Relaxed structures: I4/mcm TlInSe2(110) on Pnma SrY2O4(100)

2 cells of TlInSe2(110) on 2 of SrY2O4(100), with [1-1-1] along [010]; the film is strained by +3.6% and −0.3% in the plane and −1.2% along its normal. The learned potential PET-MAD placed the film on the substrate, for up to three pairs of terminations. DFT then relaxed up to 6 Å on each side of the interface, with the rest of the substrate held and the rest of the film rigid, and the same atoms of each slab alone.

The interface (16 In, 64 O, 32 Se, 16 Sr, 16 Tl and 32 Y atoms), relaxed in r2SCAN+rVV10:
176
Lattice="6.8076 0 0 0 11.8885 0 0 0 56" pbc="T T F"
Sr 2.556 1.918 6.638
Sr 5.96 1.918 6.638
O 0.852 3.631 6.876
O 4.256 3.631 6.876
O 0.85 0.224 7.541
O 4.254 0.224 7.541
Y 2.552 4.655 8.096
Y 5.955 4.655 8.096
O 2.553 6.804 8.253
O 5.957 6.804 8.253
Y 2.554 10.604 8.26
Y 5.958 10.604 8.26
O 0.852 9.457 8.877
O 4.256 9.457 8.877
O 2.553 2.528 9.073
O 5.957 2.528 9.073
Y 0.852 7.282 9.536
Y 4.255 7.282 9.536
Y 0.852 1.358 9.731
Y 4.256 1.358 9.731
O 0.851 4.969 9.669
O 4.255 4.969 9.669
O 2.551 11.655 10.146
O 5.955 11.655 10.146
O 2.553 8.057 11.052
O 5.957 8.057 11.052
Sr 2.554 4.231 11.418
Sr 5.958 4.231 11.418
Sr 0.851 10.018 11.426
Sr 4.255 10.018 11.426
O 0.851 2.064 11.815
O 4.255 2.064 11.815
O 0.851 5.712 12.665
O 4.255 5.712 12.665
Y 2.553 1.329 13.156
Y 5.957 1.329 13.156
Y 2.553 7.259 13.162
Y 5.957 7.259 13.162
O 2.553 10.966 13.183
O 5.957 10.966 13.183
O 0.851 8.517 13.785
O 4.255 8.517 13.785
O 2.553 3.371 14.083
O 5.957 3.371 14.083
O 0.851 0.922 14.685
O 4.255 0.922 14.685
Y 0.851 4.63 14.706
Y 4.255 4.63 14.706
Y 0.851 10.559 14.712
Y 4.255 10.559 14.712
O 2.553 6.177 15.203
O 5.957 6.177 15.203
O 2.553 9.801 16.056
O 5.957 9.801 16.056
Sr 0.851 7.727 16.419
Sr 4.255 7.727 16.419
Sr 2.553 1.783 16.464
Sr 5.957 1.783 16.464
O 0.851 3.857 16.827
O 4.255 3.857 16.827
O 0.851 0.233 17.681
O 4.255 0.233 17.681
Y 2.553 4.615 18.171
Y 5.957 4.615 18.171
O 2.553 6.867 18.198
O 5.957 6.867 18.198
Y 2.553 10.574 18.177
Y 5.957 10.574 18.177
O 0.851 9.315 18.8
O 4.255 9.315 18.8
O 2.553 2.573 19.098
O 5.957 2.573 19.098
Y 0.851 1.315 19.722
Y 4.255 1.315 19.722
O 0.851 5.022 19.7
O 4.255 5.022 19.7
Y 0.851 7.273 19.728
Y 4.255 7.273 19.728
O 2.553 11.656 20.218
O 5.957 11.656 20.218
O 5.959 8.019 21.046
O 2.553 8.008 21.06
Sr 0.838 10.143 21.447
Sr 4.266 10.136 21.399
Sr 2.564 4.136 21.472
Sr 5.953 4.085 21.47
O 0.832 2.1 21.874
O 4.277 2.091 21.872
O 0.87 5.685 22.718
O 4.247 5.691 22.761
Y 5.967 7.283 23.142
Y 2.551 1.314 23.2
Y 2.553 7.313 23.168
O 2.539 10.949 23.159
O 5.974 11.007 23.23
Y 5.959 1.381 23.445
O 0.84 8.535 23.721
O 4.275 8.517 23.662
O 2.572 3.469 24.086
O 5.951 3.516 24.103
Y 0.86 4.706 24.642
Y 4.227 10.505 24.643
O 0.937 0.891 24.732
O 4.175 0.858 24.728
Y 4.26 4.71 24.721
Y 0.863 10.551 24.768
O 6.007 6.255 25.212
O 2.529 6.232 25.27
O 2.592 9.526 25.907
O 5.929 9.589 25.953
Sr 0.848 7.804 26.376
Sr 4.272 7.805 26.373
Tl 2.593 1.856 26.47
Tl 5.002 11.366 27.636
Se 4.558 5.012 27.984
Se 1.25 11.357 28.129
Se 1.138 7.246 29.658
Se 4.628 8.998 29.693
In 3.635 6.546 29.895
In 2.104 9.679 29.918
Se 1.331 3.354 29.989
In 5.583 3.768 30.027
In 0.526 0.888 30.19
Se 4.725 1.311 30.207
Se 4.613 5.286 31.936
Se 1.374 11.089 32.003
Tl 2.988 2.248 32.768
Tl 1.28 5.216 32.773
Tl 6.392 8.192 32.768
Tl 4.683 11.16 32.773
Se 6.386 2.247 33.616
Se 2.982 8.191 33.616
Se 3.023 0.255 35.588
In 0.444 0.764 35.591
In 5.525 3.732 35.592
Se 2.947 4.239 35.591
Se 6.427 6.199 35.588
In 3.848 6.708 35.591
In 2.122 9.676 35.592
Se 6.351 10.183 35.591
Se 6.384 2.245 37.568
Se 2.98 8.19 37.568
Tl 2.982 2.244 38.409
Tl 1.286 5.22 38.405
Tl 6.385 8.188 38.409
Tl 4.69 11.164 38.405
Se 4.684 5.219 39.252
Se 1.28 11.163 39.252
In 0.42 0.759 41.228
Se 4.649 1.267 41.227
Se 1.321 3.227 41.224
In 5.55 3.736 41.227
In 3.823 6.704 41.228
Se 1.245 7.211 41.227
Se 4.725 9.171 41.224
In 2.146 9.681 41.227
Se 4.682 5.218 43.204
Se 1.278 11.162 43.204
Tl 2.988 2.248 44.041
Tl 1.28 5.216 44.045
Tl 6.392 8.192 44.041
Tl 4.683 11.16 44.045
Se 6.384 2.247 44.903
Se 2.98 8.191 44.903
Se 3.028 0.201 46.859
In 0.494 0.819 46.896
In 5.473 3.679 46.896
Se 2.939 4.298 46.87
Se 6.432 6.145 46.859
In 3.898 6.763 46.896
In 2.07 9.623 46.896
Se 6.343 10.243 46.87
Se 6.387 2.249 48.863
Se 2.984 8.193 48.863
Tl 1.274 5.228 49.333
Tl 4.678 11.172 49.333

The strained slab of I4/mcm TlInSe2(110) alone (16 In, 32 Se and 16 Tl atoms), relaxed in r2SCAN+rVV10:
64
Lattice="6.8076 0 0 0 11.8885 0 0 0 35.84" pbc="T T F"
Tl 2.998 2.217 6.996
Tl 6.402 8.161 6.996
Se 4.708 5.187 7.459
Se 1.304 11.131 7.459
In 0.39 0.671 9.43
In 5.623 3.757 9.427
In 3.794 6.615 9.43
In 2.219 9.701 9.427
Se 4.664 1.29 9.457
Se 1.35 3.139 9.467
Se 1.261 7.235 9.457
Se 4.753 9.083 9.467
Se 4.707 5.183 11.421
Se 1.303 11.127 11.421
Tl 3.011 2.214 12.28
Tl 1.303 5.182 12.284
Tl 6.415 8.158 12.28
Tl 4.707 11.127 12.284
Se 6.41 2.213 13.127
Se 3.006 8.157 13.127
Se 3.047 0.222 15.1
In 0.468 0.731 15.102
In 5.549 3.698 15.103
Se 2.97 4.205 15.103
Se 6.45 6.166 15.1
In 3.871 6.675 15.102
In 2.145 9.642 15.103
Se 6.374 10.15 15.103
Se 6.407 2.212 17.079
Se 3.004 8.156 17.079
Tl 3.005 2.21 17.921
Tl 1.309 5.186 17.916
Tl 6.409 8.155 17.921
Tl 4.713 11.13 17.916
Se 4.708 5.185 18.763
Se 1.304 11.13 18.763
In 0.443 0.726 20.74
Se 4.672 1.233 20.739
Se 1.345 3.194 20.736
In 5.573 3.703 20.739
In 3.847 6.67 20.74
Se 1.268 7.178 20.739
Se 4.748 9.138 20.736
In 2.17 9.647 20.739
Se 4.705 5.184 22.715
Se 1.302 11.128 22.715
Tl 3.011 2.214 23.552
Tl 1.303 5.182 23.557
Tl 6.415 8.158 23.552
Tl 4.707 11.127 23.557
Se 6.407 2.213 24.415
Se 3.004 8.158 24.415
Se 3.052 0.167 26.37
In 0.517 0.786 26.407
In 5.497 3.645 26.407
Se 2.963 4.265 26.381
Se 6.455 6.111 26.37
In 3.921 6.73 26.407
In 2.093 9.59 26.407
Se 6.367 10.209 26.381
Se 6.411 2.215 28.375
Se 3.007 8.159 28.375
Tl 1.297 5.194 28.844
Tl 4.701 11.138 28.844
